Relaxed point defects in Li2ZnGeS4 (Pmn21)

Each is one defect in a periodic cell, named by the atoms that it adds and removes. Nearby atoms may have rearranged, and its site needn't be the most stable one. Unless it was free, the lattice is the bulk crystal's, which may come from another functional.

Li in place of one S atom (Ge8Li17S31Zn8, charge -1), loosely relaxed in r2SCAN:
64
Lattice="7.4421 6.8484 -6.2523 7.4421 -6.8484 -6.2523 -7.4421 6.8484 -6.2523" pbc="T T T"
S 7.454 4.601 -16.566
S 5.375 7.995 -16.427
Li 5.54 5.719 -15.647
S 3.739 2.295 -13.461
S 11.171 2.299 -13.47
S 3.836 9.14 -13.482
S 7.442 2.454 -13.328
S 5.631 5.634 -13.216
S 1.796 5.633 -13.112
Li 5.885 8.051 -12.764
Li 5.6 1.02 -12.569
Li 9.292 1.095 -12.56
Li 1.847 1.157 -12.574
Li 13.025 1.131 -12.546
Zn 3.716 4.41 -12.504
Ge 7.441 4.52 -12.537
Li 1.917 7.999 -12.508
Ge -0.008 4.498 -12.372
S 7.454 4.564 -10.308
S 3.716 -2.454 -10.226
S 11.149 -2.416 -10.203
S 2.035 1.103 -10.194
S 0.009 4.385 -10.17
S 3.74 4.37 -10.173
S 5.581 8.133 -10.189
S -1.915 8.155 -10.157
S 7.408 -2.112 -10.115
S 5.552 1.201 -10.086
S 9.211 1.158 -10.099
S 1.921 8.049 -10.101
Ge 11.038 2.193 -9.481
Li 5.572 5.769 -9.457
Li -1.788 5.874 -9.527
Li 1.92 -1.16 -9.37
Ge 3.723 2.283 -9.424
Zn 7.388 2.447 -9.386
Ge 3.744 9.174 -9.449
Zn 0.028 9.309 -9.421
Li 9.319 -1.157 -9.276
Li 5.508 -1.121 -9.272
Li 1.848 5.652 -9.332
Zn 0.24 1.803 -8.642
Li -1.691 3.536 -8.536
S 3.631 2.307 -7.189
S -1.77 5.536 -7.074
S 7.428 -4.385 -7.02
S 7.474 2.467 -7.046
S -5.635 5.646 -7.017
S 5.646 5.636 -7.02
S 1.819 -1.205 -6.94
S 1.802 5.656 -6.944
S 5.636 -1.195 -6.845
Li 1.672 1.212 -6.35
Zn 3.732 -2.44 -6.261
Li 5.559 1.194 -6.313
Zn -3.698 4.488 -6.324
Zn 3.681 4.492 -6.326
Ge 7.447 4.553 -6.29
Ge 0.09 4.208 -6.155
S 3.724 -2.525 -3.91
S 1.861 1.288 -3.884
Li 1.896 -1.091 -3.198
Ge 3.692 2.368 -3.183
Zn -0.024 2.602 -3.092

Li in place of one S atom (Ge8Li17S31Zn8, charge -3), relaxed in r2SCAN:
64
Lattice="7.4421 6.8484 -6.2523 7.4421 -6.8484 -6.2523 -7.4421 6.8484 -6.2523" pbc="T T T"
S 7.496 4.634 -16.59
S 5.592 8.09 -16.443
Li 5.579 5.749 -15.633
Ge 3.826 9.212 -15.638
S 3.859 2.339 -13.393
S 11.155 2.287 -13.407
S 4.08 9.199 -13.405
S 7.457 2.469 -13.332
S 5.744 5.763 -13.175
S 2.343 6.016 -13.207
Li 13.063 1.117 -12.66
Li 2.036 1.133 -12.6
Zn 3.796 4.4 -12.569
Li 1.933 8.271 -12.624
Li 5.636 1.145 -12.51
Li 9.27 1.126 -12.487
Ge 7.472 4.532 -12.523
Li 4.083 7.075 -11.871
Zn 0.077 2.524 -10.725
S 0.035 4.736 -10.54
S 7.464 4.451 -10.301
S 3.708 -2.41 -10.212
S 11.295 -2.446 -10.19
S 3.767 4.476 -10.181
S 7.468 -2.183 -10.07
S 5.539 1.225 -10.07
S 1.977 1.256 -10.146
S -1.707 8.042 -10.121
S 1.906 8.102 -10.145
S 5.408 8.117 -10.11
S 9.458 1.219 -10.043
Li 1.921 -1.069 -9.442
Ge 3.757 2.406 -9.399
Zn 7.489 2.353 -9.425
Li -1.741 5.745 -9.35
Li 5.69 5.769 -9.43
Ge 3.65 9.232 -9.384
Zn 0 9.322 -9.428
Li 9.515 -1.164 -9.316
Li 5.495 -1.105 -9.272
Li 1.817 5.694 -9.324
S 3.615 2.467 -7.193
S 1.824 -1.349 -7.081
S 7.457 2.524 -7.081
S -5.578 5.635 -7.058
S 7.534 -4.532 -6.997
S 5.096 -0.835 -6.964
S 5.657 5.661 -7.032
S -1.728 5.697 -6.895
S 1.731 5.672 -6.896
Ge 7.449 -1.946 -6.698
Zn -3.6 4.524 -6.309
Ge 7.471 4.608 -6.308
Zn 3.726 -2.446 -6.23
Li 5.565 1.341 -6.224
Ge -0.01 4.231 -6.162
Zn 3.645 4.585 -6.2
Li -0.788 1.396 -6.083
Li 2.727 0.573 -6.047
S 0.982 0.905 -4.528
S 3.748 -2.407 -3.882
Li 1.755 -0.977 -3.279
Ge 3.641 2.135 -3.26
Zn 0.098 2.448 -3.13

Li in place of one S atom (Ge8Li17S31Zn8, charge +2, atomic moments summing to 0.6 μB), relaxed in r2SCAN:
64
Lattice="7.4421 6.8484 -6.2523 7.4421 -6.8484 -6.2523 -7.4421 6.8484 -6.2523" pbc="T T T"
S 7.472 4.66 -16.569
S 5.543 8.052 -16.332
Li 5.565 5.736 -15.622
S 3.72 2.258 -13.388
S 11.211 2.284 -13.431
S 7.396 2.452 -13.355
S 3.739 9.148 -13.405
S 5.634 5.64 -13.216
S 1.819 5.641 -13.066
Li 1.832 1.158 -12.471
Li 13.066 1.155 -12.479
Zn 3.807 4.367 -12.498
Ge 7.432 4.532 -12.516
Li 5.594 7.974 -12.498
Li 1.826 8.062 -12.508
Ge 0.108 11.428 -12.54
Li 5.574 1.149 -12.417
Li 9.31 1.594 -12.318
Li 2.001 5.71 -10.553
S 7.429 -2.295 -10.26
S 7.436 4.494 -10.303
S 3.716 -2.499 -10.213
S 11.195 -2.509 -10.164
S -0.056 4.599 -10.216
S 1.907 1.226 -10.062
S 3.816 4.351 -10.147
S -1.869 8.029 -10.069
S 5.532 8.03 -10.091
S 9.35 1.097 -10.022
S 5.532 1.151 -10.027
S 1.856 8.047 -10.018
Li -2.132 5.586 -9.506
Zn -0.013 9.427 -9.458
Li 5.531 -1.179 -9.361
Li 1.93 -1.115 -9.378
Ge 3.732 2.287 -9.375
Ge 11.157 2.255 -9.373
Zn -0.004 2.418 -9.351
Zn 7.447 2.374 -9.38
Li 5.607 5.707 -9.396
Ge 3.741 9.145 -9.393
Li 9.328 -1.208 -9.283
Ge -3.718 9.112 -9.347
Li -0.036 6.794 -8.58
S 3.664 2.266 -7.136
S 7.449 -4.372 -7.026
S 1.791 -1.219 -6.972
S -0.01 2.458 -7.032
S 7.432 2.5 -7.034
S -5.559 5.69 -6.993
S -1.768 5.695 -7.03
S 5.721 5.674 -6.981
S 5.621 -1.201 -6.941
Zn 3.704 -2.426 -6.313
Li 5.602 1.118 -6.268
Zn -3.708 4.435 -6.301
Ge 7.394 -2.325 -6.223
Li 1.793 1.106 -6.214
Ge 0.003 4.516 -6.233
Zn 4.314 4.137 -6.105
S 3.58 -2.565 -3.984
S 1.92 1.18 -3.809
Li 1.839 -1.163 -3.155
Zn 0.005 2.41 -3.13

Li in place of one S atom (Ge8Li17S31Zn8, charge -4, atomic moments summing to 0.7 μB), relaxed in r2SCAN:
64
Lattice="7.4421 6.8484 -6.2523 7.4421 -6.8484 -6.2523 -7.4421 6.8484 -6.2523" pbc="T T T"
S 7.511 4.601 -16.592
S 5.75 8.059 -16.478
Li 5.643 5.789 -15.647
Ge 3.823 9.144 -15.628
S 3.859 2.34 -13.39
S 11.153 2.287 -13.366
S 7.446 2.478 -13.341
S 4.122 9.19 -13.259
S 5.741 5.761 -13.173
S 2.364 6.026 -13.212
Li 2.017 1.141 -12.597
Li 13.109 1.127 -12.642
Zn 3.796 4.403 -12.56
Li 1.963 8.294 -12.617
Li 5.642 1.147 -12.499
Li 9.232 1.107 -12.488
Ge 7.473 4.541 -12.52
Li 4.088 7.105 -11.871
Zn 0.096 2.535 -10.73
S 0.034 4.755 -10.571
S 7.442 4.449 -10.299
S 3.711 -2.401 -10.162
S 11.312 -2.383 -10.181
S 3.768 4.471 -10.177
S 7.47 -2.209 -10.114
S 5.531 1.218 -10.074
S 9.303 1.158 -10.101
S 1.966 1.268 -10.144
S -1.744 8.052 -10.122
S 1.909 8.102 -10.127
S 5.402 8.102 -10.059
Zn 7.469 2.332 -9.457
Li 1.903 -1.051 -9.449
Ge 3.757 2.393 -9.387
Li -1.78 5.732 -9.377
Li 1.826 5.687 -9.357
Li 5.676 5.756 -9.424
Zn -0.011 9.302 -9.432
Li 5.526 -1.102 -9.29
Li 9.479 -1.135 -9.328
Ge 3.65 9.234 -9.342
S 3.625 2.465 -7.167
S 7.552 -4.495 -7.055
S 1.834 -1.359 -7.087
S 7.464 2.515 -7.093
S 5.104 -0.851 -6.988
S -5.568 5.63 -7.041
S 5.672 5.659 -7.032
S -1.734 5.704 -6.903
S 1.743 5.66 -6.939
Ge 7.457 -1.932 -6.727
Zn -3.581 4.496 -6.261
Ge 7.481 4.593 -6.311
Zn 3.732 -2.435 -6.172
Li 5.567 1.327 -6.234
Ge -0.011 4.232 -6.204
Zn 3.654 4.594 -6.196
Li -0.855 1.42 -6.058
Li 2.708 0.574 -6.05
S 0.959 0.883 -4.553
S 3.716 -2.364 -3.866
Li 1.757 -0.997 -3.286
Ge 3.621 2.197 -3.263
Zn 0.098 2.437 -3.158

Li in place of one Ge atom (Ge7Li17S32Zn8, charge -3), relaxed in r2SCAN:
64
Lattice="7.4421 6.8484 -6.2523 7.4421 -6.8484 -6.2523 -7.4421 6.8484 -6.2523" pbc="T T T"
S 7.44 4.553 -16.542
S 5.485 8.021 -16.414
Li 5.544 5.707 -15.658
S 3.724 2.333 -13.447
S 11.155 2.333 -13.447
S 3.704 9.142 -13.437
S 7.44 2.464 -13.3
S 1.797 5.649 -13.191
S 5.628 5.653 -13.224
Li 1.874 1.123 -12.573
Li 13.005 1.124 -12.572
Li 5.666 8.055 -12.555
Li 5.549 1.082 -12.538
Li 9.327 1.083 -12.538
Zn 3.711 4.442 -12.546
Ge -0.001 4.487 -12.499
Ge 7.44 4.541 -12.539
Li 1.84 7.998 -12.542
S -0.002 4.488 -10.292
S 7.441 4.561 -10.306
S 3.7 -2.472 -10.214
S 11.181 -2.471 -10.215
S 7.441 -2.22 -10.222
S 1.954 1.174 -10.162
S 3.732 4.362 -10.211
S 5.541 1.191 -10.087
S 9.34 1.19 -10.087
S 5.52 8.049 -10.086
S -1.904 8.065 -10.133
S 1.899 8.065 -10.133
Li 5.606 -1.214 -9.397
Li 9.276 -1.214 -9.396
Li 1.895 -1.141 -9.407
Ge 3.724 2.293 -9.403
Ge 11.157 2.292 -9.403
Zn 7.441 2.406 -9.416
Li 5.532 5.714 -9.381
Ge 3.717 9.169 -9.423
Zn -0.003 9.255 -9.399
Zn -0.002 2.335 -9.277
Li -1.893 5.689 -9.349
Li 1.888 5.691 -9.348
S 3.735 2.295 -7.184
S -0.002 2.37 -7.084
S 7.44 2.461 -7.061
S -1.967 5.791 -7.071
S 1.96 5.791 -7.07
S 7.44 -4.425 -7.05
S 1.81 -1.196 -6.973
S -5.651 5.619 -6.971
S 5.647 5.621 -6.971
S 5.642 -1.2 -6.94
Zn 3.728 -2.406 -6.295
Li 5.597 1.149 -6.29
Li 1.773 1.206 -6.302
Zn -3.592 4.497 -6.347
Zn 3.588 4.5 -6.349
Ge 7.44 4.543 -6.276
Li -0.003 4.622 -6.338
S 3.707 -2.487 -3.96
S 1.92 1.2 -3.833
Ge 3.721 2.322 -3.17
Zn -0.002 2.589 -3.181
Li 1.908 -1.135 -3.128

Zn in place of one S atom (Ge8Li16S31Zn9, charge +2), relaxed in r2SCAN:
64
Lattice="7.4421 6.8484 -6.2523 7.4421 -6.8484 -6.2523 -7.4421 6.8484 -6.2523" pbc="T T T"
S 7.483 4.529 -16.541
S 5.787 8.227 -15.901
Li 5.604 5.649 -15.678
S 3.774 2.292 -13.458
S 3.892 9.253 -13.373
S 11.163 2.306 -13.345
S 7.481 2.452 -13.327
S 5.668 5.616 -13.269
S 1.876 5.735 -13.298
Li 1.931 1.103 -12.676
Li 13.073 1.136 -12.6
Zn 3.74 4.399 -12.587
Li 9.269 1.064 -12.547
Li 5.648 1.179 -12.51
Ge 7.471 4.504 -12.522
Li 1.806 8.049 -12.483
Li 4.749 7.35 -12.017
Zn 0.276 2.476 -10.489
S 7.44 -2.362 -10.324
S 7.474 4.57 -10.305
S 0.045 4.709 -10.344
S 11.187 -2.465 -10.21
S 2.055 1.126 -10.233
S 3.744 4.395 -10.238
S -1.885 8.056 -10.15
S 3.74 -2.459 -10.108
S 5.603 1.224 -10.101
S 9.464 1.22 -10.089
S 1.992 8.035 -10.077
S 5.572 8.037 -9.96
Li 9.33 -1.182 -9.483
Li 5.608 -1.129 -9.462
Ge 3.788 2.33 -9.452
Li 1.884 -1.167 -9.38
Zn 7.484 2.448 -9.42
Ge 11.175 2.406 -9.408
Zn 0.025 9.239 -9.415
Li 1.961 5.711 -9.335
Li 5.588 5.653 -9.309
Li -1.862 5.797 -9.309
Ge 3.752 9.175 -9.315
Zn -1.193 2.534 -7.562
S 3.612 2.297 -7.232
S 7.458 2.471 -7.083
S 1.812 -1.205 -6.985
S 5.628 -1.118 -7.039
S 1.714 5.533 -6.965
S -5.672 5.626 -7.005
S 7.482 -4.272 -6.917
S 5.61 5.643 -6.901
S -1.842 5.7 -6.908
Zn 3.747 -2.374 -6.313
Ge 7.466 -2.1 -6.322
Li 5.556 1.221 -6.322
Ge -0.098 4.353 -6.319
Zn 3.668 4.41 -6.29
Li 1.931 1.008 -6.176
Ge 7.429 4.52 -6.248
Zn -3.761 4.594 -6.165
S 3.799 -2.409 -3.946
S 1.934 1.199 -3.805
Li 1.909 -1.143 -3.159
Ge 3.771 2.323 -3.169
Zn 0.056 2.415 -3.099

Zn in place of one S atom (Ge8Li16S31Zn9, charge +4), loosely relaxed in r2SCAN:
64
Lattice="7.4421 6.8484 -6.2523 7.4421 -6.8484 -6.2523 -7.4421 6.8484 -6.2523" pbc="T T T"
S 7.368 4.616 -16.639
S 5.58 8.095 -16.301
Li 5.529 5.779 -15.703
S 11.262 2.286 -13.531
S 3.703 2.351 -13.432
S 7.404 2.436 -13.398
S 3.871 9.246 -13.447
S 5.636 5.641 -13.316
S 1.821 5.704 -13.188
Li 5.752 7.954 -12.684
Ge 7.423 4.5 -12.612
Li 1.909 8.096 -12.6
Li 1.862 1.185 -12.481
Li 9.34 1.536 -12.48
Zn 3.746 4.498 -12.538
Ge -0.001 4.615 -12.501
Li 13.056 1.184 -12.448
Li 5.587 1.307 -12.441
S 7.437 4.578 -10.402
S 3.767 -2.418 -10.278
S 7.321 -2.254 -10.292
S 0.029 4.622 -10.274
S 3.783 4.381 -10.196
S -1.912 8.101 -10.162
S 1.899 8.146 -10.18
S 5.523 8.086 -10.24
S 1.957 1.188 -10.076
S 5.579 1.209 -10.078
S 9.408 1.267 -10.121
Li 1.981 5.814 -9.885
Zn 0.071 2.438 -9.678
Li 1.856 -1.177 -9.497
Ge 3.768 2.317 -9.454
Zn 7.478 2.489 -9.453
Li -1.898 5.742 -9.538
Li 5.603 5.749 -9.51
Ge 3.717 9.197 -9.488
Zn 0.021 9.347 -9.464
Ge 11.211 2.395 -9.427
Ge -3.664 9.126 -9.354
Li 9.342 -0.931 -9.288
Li 5.423 -1.014 -9.249
S 3.662 2.251 -7.196
S 1.815 -1.337 -7.116
S 7.468 2.544 -7.118
S -5.67 5.778 -7.089
S 5.702 5.752 -7.079
S -2.055 5.868 -7.071
S 7.463 -4.338 -6.958
S 0.294 2.899 -7.015
S 5.627 -1.162 -6.926
Ge 7.491 4.612 -6.35
Zn 3.736 -2.459 -6.344
Li 2.016 0.775 -6.266
Li 5.663 1.155 -6.339
Zn 4.429 4.13 -6.291
Zn -3.982 4.481 -6.331
Ge -0.95 4.391 -6.065
Zn 1.635 3.306 -5.082
S 3.547 4.334 -4.13
S 3.737 -2.426 -4.013
S 1.852 1.305 -3.864
Li 1.862 -1.201 -3.256
Zn -0.243 2.363 -2.935

Zn in place of one S atom (Ge8Li16S31Zn9, charge -2), relaxed in r2SCAN:
64
Lattice="7.4421 6.8484 -6.2523 7.4421 -6.8484 -6.2523 -7.4421 6.8484 -6.2523" pbc="T T T"
S 5.622 8.063 -16.313
Li 5.522 5.686 -15.699
Ge 3.837 9.198 -15.693
S 3.726 2.276 -13.512
S 3.726 9.17 -13.468
S 11.225 2.32 -13.408
S 7.455 2.439 -13.376
S 1.781 5.675 -13.252
S 5.595 5.61 -13.245
Li 9.317 1.159 -12.591
Zn 3.608 4.364 -12.591
Ge 7.415 4.521 -12.586
Li 13.147 1.188 -12.51
Li 1.837 1.256 -12.523
Li 5.567 1.266 -12.5
Li 1.845 7.947 -12.52
Li 5.581 7.967 -12.529
S 7.441 -2.264 -10.27
S 7.444 4.582 -10.347
S -0.922 7.113 -10.281
S -0.074 11.189 -10.322
S 3.655 -2.473 -10.193
S 11.026 -2.242 -10.211
S 9.41 1.36 -10.18
S 3.593 4.428 -10.192
S 5.51 1.323 -10.13
Zn -0.768 4.774 -10.121
S 2.191 7.987 -10.118
S 5.672 8.087 -10.119
S 1.87 1.281 -10.02
Li 5.495 -1.073 -9.663
Li 5.512 5.734 -9.453
Zn 0.179 8.986 -9.473
Li 1.771 -1.15 -9.442
Li 9.256 -0.989 -9.37
Ge 3.691 2.374 -9.352
Zn 7.451 2.464 -9.431
Li 1.625 5.683 -9.435
Ge 3.89 9.167 -9.385
Zn 0.051 2.746 -9.252
Li -2.662 6.558 -8.887
S 5.524 -1.126 -7.321
S 7.459 -4.36 -7.15
S 3.782 2.365 -7.12
S 7.451 2.445 -7.111
S 1.774 -1.205 -7.014
S -5.655 5.651 -6.968
S 1.743 5.669 -7.024
S 5.658 5.668 -7.003
S 0.012 2.436 -6.91
S -1.858 5.691 -6.797
Zn 3.783 -2.317 -6.429
Ge 7.289 -2.257 -6.258
Zn -3.76 4.416 -6.258
Ge 7.422 4.496 -6.294
Li 5.664 0.995 -6.188
Li 1.897 1.152 -6.245
Ge -0.006 4.529 -6.219
Zn 3.689 4.53 -6.237
S 4.043 -2.381 -3.991
S 1.989 1.187 -3.889
Ge 3.99 2.385 -3.398
Li 1.896 -1.114 -3.237
Zn 0.18 2.401 -3.174

Zn in place of one S atom (Ge8Li16S31Zn9, charge -4), loosely relaxed in r2SCAN:
64
Lattice="7.4421 6.8484 -6.2523 7.4421 -6.8484 -6.2523 -7.4421 6.8484 -6.2523" pbc="T T T"
S 5.594 8.055 -16.347
Li 5.595 5.619 -15.691
S 3.824 2.293 -13.659
S 3.725 9.122 -13.47
S 11.193 2.41 -13.423
S 7.491 2.386 -13.275
S 1.841 5.712 -13.348
S 5.636 5.611 -13.232
Zn 3.627 4.359 -12.755
Li 13.04 1.129 -12.605
Li 1.965 1.203 -12.627
Ge 7.441 4.48 -12.563
Li 5.575 7.958 -12.551
Li 9.376 1.145 -12.538
Li 5.563 1.206 -12.524
Li 1.788 7.989 -12.543
Ge -0.045 4.63 -12.446
S 3.532 4.304 -10.363
S 11.055 -2.208 -10.251
S 7.425 4.533 -10.333
S 3.62 -2.473 -10.203
S 7.404 -2.312 -10.21
S 9.368 1.324 -10.158
S 5.645 8.147 -10.171
S -0.067 11.092 -10.196
S 1.84 1.208 -10.051
S 5.497 1.265 -10.128
S -1.113 7.129 -10.083
S 2.168 7.924 -10.078
Zn -0.358 4.962 -9.945
Li 5.462 5.715 -9.704
Li 5.47 -1.112 -9.573
Li 9.246 -1.013 -9.452
Li 1.698 -1.237 -9.416
Ge 3.658 2.31 -9.391
Ge 11.235 2.327 -9.449
Zn 0.131 8.962 -9.404
Ge 3.845 9.179 -9.397
Zn 7.418 2.426 -9.316
Zn 0.004 2.724 -9.3
Li 2.849 5.973 -8.845
Li -2.943 6.338 -8.735
S 4.967 5.942 -7.444
S 5.572 -1.095 -7.219
S 3.737 2.352 -7.157
S -5.289 5.784 -7.201
S 7.476 -4.377 -7.065
S 7.432 2.534 -7.054
S 1.779 -1.205 -6.99
S -0.018 2.398 -6.932
S 1.62 5.67 -6.901
S -1.865 5.624 -6.739
Zn 3.804 -2.277 -6.382
Li 1.864 1.149 -6.283
Zn -3.79 4.388 -6.283
Zn 3.632 4.559 -6.28
Ge 7.341 4.815 -6.343
Ge -0.071 4.472 -6.169
Li 5.711 1.079 -6.102
S 3.936 -2.435 -3.997
S 1.917 1.203 -3.945
Ge 3.968 2.379 -3.559
Li 1.887 -1.129 -3.309
Zn 0.153 2.378 -3.092

Zn in place of one S atom (Ge8Li16S31Zn9, charge +1, atomic moments summing to 0.7 μB), loosely relaxed in r2SCAN:
64
Lattice="7.4421 6.8484 -6.2523 7.4421 -6.8484 -6.2523 -7.4421 6.8484 -6.2523" pbc="T T T"
S 7.49 4.527 -16.531
Li 5.638 5.691 -15.669
S 3.781 2.304 -13.463
S 3.922 9.227 -13.357
S 11.151 2.308 -13.308
S 7.46 2.475 -13.333
S 5.649 5.633 -13.252
S 1.878 5.738 -13.3
Li 1.947 1.092 -12.691
Zn 3.734 4.41 -12.581
Li 9.218 1.052 -12.54
Li 5.652 1.175 -12.498
Li 13.082 1.177 -12.473
Ge 7.456 4.526 -12.516
Li 1.855 8.092 -12.52
Ge -0.013 11.382 -12.489
Li 4.753 7.396 -11.998
Zn 0.374 2.465 -10.471
S 0.061 4.703 -10.355
S 2.147 1.112 -10.266
S 7.452 4.608 -10.299
S 11.185 -2.439 -10.199
S 3.752 4.403 -10.229
S 3.744 -2.451 -10.082
S 5.612 1.237 -10.09
S 9.196 1.16 -10.141
S 1.996 8.048 -10.079
S -1.883 8.061 -10.144
S 5.559 8.031 -9.918
S -1.389 1.299 -9.651
Li 9.265 -1.167 -9.508
Li 5.633 -1.125 -9.471
Ge 11.125 2.264 -9.526
Li 1.88 -1.15 -9.375
Ge 3.813 2.333 -9.447
Zn 7.453 2.478 -9.416
Li 1.96 5.721 -9.352
Zn 0.029 9.241 -9.417
Li 5.574 5.667 -9.281
Li -1.902 5.759 -9.335
Ge 3.747 9.188 -9.279
Zn -1.221 2.511 -7.657
S 3.626 2.313 -7.222
S 7.446 2.489 -7.072
S 1.8 -1.196 -6.984
S 5.629 -1.126 -7.043
S 1.704 5.524 -6.991
S -5.653 5.61 -6.984
S 7.49 -4.274 -6.933
S -1.854 5.705 -6.914
S 5.614 5.677 -6.876
Ge -0.121 4.319 -6.375
Ge 7.47 -2.107 -6.328
Li 5.562 1.211 -6.318
Zn 3.66 4.436 -6.284
Zn 3.737 -2.364 -6.25
Li 1.927 1.024 -6.19
Zn -3.734 4.523 -6.159
S -0.019 4.45 -4.116
S 3.758 -2.411 -3.937
S 1.94 1.204 -3.809
Li 1.92 -1.152 -3.151
Ge 3.773 2.339 -3.176
Zn 0.052 2.409 -3.107

Zn in place of one S atom (Ge8Li16S31Zn9, charge +3, atomic moments summing to 0.7 μB), loosely relaxed in r2SCAN:
64
Lattice="7.4421 6.8484 -6.2523 7.4421 -6.8484 -6.2523 -7.4421 6.8484 -6.2523" pbc="T T T"
S 7.404 4.631 -16.648
S 5.611 8.128 -16.264
Li 5.536 5.793 -15.724
Ge 3.779 9.249 -15.673
S 3.732 2.347 -13.459
S 11.249 2.314 -13.531
S 7.4 2.443 -13.407
S 3.813 9.302 -13.443
S 5.635 5.647 -13.322
S 1.826 5.694 -13.158
Li 5.752 7.966 -12.706
Ge 7.427 4.506 -12.625
Li 1.892 8.099 -12.587
Li 1.885 1.228 -12.477
Li 5.594 1.186 -12.498
Li 9.328 1.52 -12.486
Zn 3.753 4.479 -12.54
Ge 0.004 4.583 -12.469
Li 13.041 1.199 -12.421
S 7.447 4.574 -10.412
S 0.012 4.632 -10.25
S 7.42 -2.273 -10.244
S 3.801 4.376 -10.193
S -1.889 8.077 -10.158
S 5.569 8.125 -10.208
S 1.92 8.152 -10.171
S 1.957 1.217 -10.089
S 5.6 1.213 -10.11
S 9.426 1.255 -10.115
Li 1.977 5.804 -9.907
Li 1.892 -1.14 -9.491
Ge 3.788 2.3 -9.46
Zn 0.106 2.489 -9.451
Zn 7.489 2.48 -9.468
Li 5.616 5.764 -9.512
Ge 3.739 9.217 -9.496
Zn 0.017 9.347 -9.479
Li -1.894 5.728 -9.39
Ge -3.658 9.122 -9.39
Li 5.521 -1.042 -9.306
Li 9.306 -0.972 -9.277
S 3.701 2.194 -7.209
S -5.768 5.856 -7.153
S 1.82 -1.311 -7.105
S 7.459 2.563 -7.127
S 5.646 5.75 -7.066
S 5.655 -1.181 -6.955
S 0.285 2.779 -7.014
S -1.969 5.756 -6.987
S 7.461 -4.365 -6.921
Zn -3.991 4.666 -6.489
Li 1.797 0.897 -6.407
Ge 7.463 4.631 -6.362
Zn 3.755 -2.425 -6.336
Li 5.684 1.12 -6.328
Zn 4.407 4.088 -6.306
Ge -1.349 3.971 -5.822
Zn 1.609 3.376 -5.165
S 3.588 4.335 -4.141
S -3.648 4.442 -4.085
S 3.75 -2.414 -4.007
S 1.873 1.331 -3.911
Li 1.868 -1.141 -3.332
Zn -0.159 2.467 -2.917

Zn in place of one S atom (Ge8Li16S31Zn9, charge -1, atomic moments summing to 0.6 μB), relaxed in r2SCAN:
64
Lattice="7.4421 6.8484 -6.2523 7.4421 -6.8484 -6.2523 -7.4421 6.8484 -6.2523" pbc="T T T"
S 5.58 8.076 -16.349
Li 5.528 5.673 -15.694
Ge 3.791 9.199 -15.661
S 3.77 2.256 -13.586
S 11.24 2.319 -13.412
S 3.726 9.157 -13.443
S 7.479 2.435 -13.35
S 1.784 5.616 -13.173
S 5.615 5.608 -13.244
Li 13.133 1.146 -12.55
Li 1.904 1.21 -12.566
Li 9.338 1.151 -12.577
Zn 3.677 4.313 -12.589
Ge 7.438 4.518 -12.576
Li 5.58 1.256 -12.493
Li 1.835 7.949 -12.538
Li 5.607 7.971 -12.53
S 7.445 -2.252 -10.302
S 7.442 4.576 -10.341
S -0.082 11.194 -10.32
S 3.694 -2.425 -10.161
S 11.011 -2.2 -10.232
S 9.389 1.344 -10.153
S 3.572 4.423 -10.202
Zn -0.927 4.786 -10.154
S -0.882 7.092 -10.181
S 2.212 8.054 -10.152
S 1.866 1.288 -10.067
S 5.492 1.3 -10.109
S 5.69 8.106 -10.117
Li 5.539 -1.073 -9.559
Li 5.503 5.735 -9.47
Li 1.625 5.807 -9.511
Li 1.761 -1.157 -9.443
Zn 7.424 2.463 -9.412
Zn -0.007 2.581 -9.364
Zn 0.224 9.021 -9.433
Ge 3.915 9.203 -9.388
Li 9.238 -1 -9.326
Ge 3.686 2.381 -9.346
Li -2.736 6.699 -8.848
S 5.613 -1.185 -7.187
S 7.488 -4.408 -7.14
S 3.763 2.35 -7.12
S 7.427 2.424 -7.09
S 1.736 5.682 -7.084
S 1.797 -1.204 -7.006
S -0.01 2.497 -7.022
S -5.649 5.627 -6.963
S 5.654 5.649 -7.017
S -1.871 5.69 -6.842
Zn 3.777 -2.34 -6.399
Li 1.852 1.166 -6.28
Zn 3.672 4.534 -6.265
Ge 7.416 4.483 -6.295
Ge -0.013 4.572 -6.257
Ge 7.362 -2.361 -6.228
Zn -3.75 4.415 -6.228
Li 5.668 1 -6.093
S 4.021 -2.376 -3.953
S 1.98 1.209 -3.92
Ge 3.987 2.429 -3.484
Li 1.85 -1.075 -3.208
Zn 0.188 2.426 -3.192
